Computed properties of Pd3CuSn2Sb6 (R-3)

Pd3CuSn2Sb6 was built from Pd3AuSn2Sb6 (R-3; itself a constructed crystal) by replacing Au by Cu.

Method
We optimised the atoms and lattice with plane-wave r2SCAN in VASP, keeping the symmetry. For comparison we relaxed it with PBEsol (GPAW), the machine-learned potential MACE-MPA-0 and BEEF-vdW (VASP).

Computing times, on virtual CPUs of a shared Intel Xeon server
Method | k-points | One run
r2SCAN (VASP) | 5×5×5 | not given
PBEsol (GPAW) | 5×5×5 | 2.4 min on 8 CPUs
BEEF-vdW (VASP) | 5×5×5 | not given
MACE-MPA-0 | n/a | under 1 s on 1 CPU
One run is the wall time to compute the 12-atom cell from scratch, at fixed geometry with those k-points, plus any analysis of its bands, orbitals and charges, which differs between methods.

BEEF-vdW is a GGA with nonlocal correlation for dispersion forces, fitted with surface chemistry in mind. The density of states is a broadened average over interpolated bands, and can be 20% or more from the value at the Fermi level itself.

Properties
Formation energy (eV/atom): r2SCAN gives −0.192, PBEsol gives −0.239, MACE-MPA-0 gives −0.230, BEEF-vdW gives −0.165
Volume per atom (Å³): r2SCAN gives 23.11, PBEsol gives 22.40, MACE-MPA-0 gives 23.52, BEEF-vdW gives 24.27
Bulk modulus (GPa): MACE-MPA-0 gives 71
Density of states within 0.4 eV of E_F (states/eV per atom): r2SCAN gives 0.46, PBEsol gives 0.48, BEEF-vdW gives 0.52

It has no band gap in r2SCAN.

Stability
At 0 K, MACE-MPA-0 finds no imaginary vibration at the zone centre.

Structure
data_Pd3CuSn2Sb6
_symmetry_space_group_name_H-M 'R-3'
_symmetry_Int_Tables_number 148
_cell_length_a 9.242
_cell_length_b 9.242
_cell_length_c 11.249
_cell_angle_alpha 90
_cell_angle_beta 90
_cell_angle_gamma 120
loop_
_atom_site_label
_atom_site_fract_x
_atom_site_fract_y
_atom_site_fract_z
Pd1 0 0.5 0.5
Sn1 0 0 0.1279
Sb1 0.3303 0.4172 0.0423
Cu1 0 0 0.5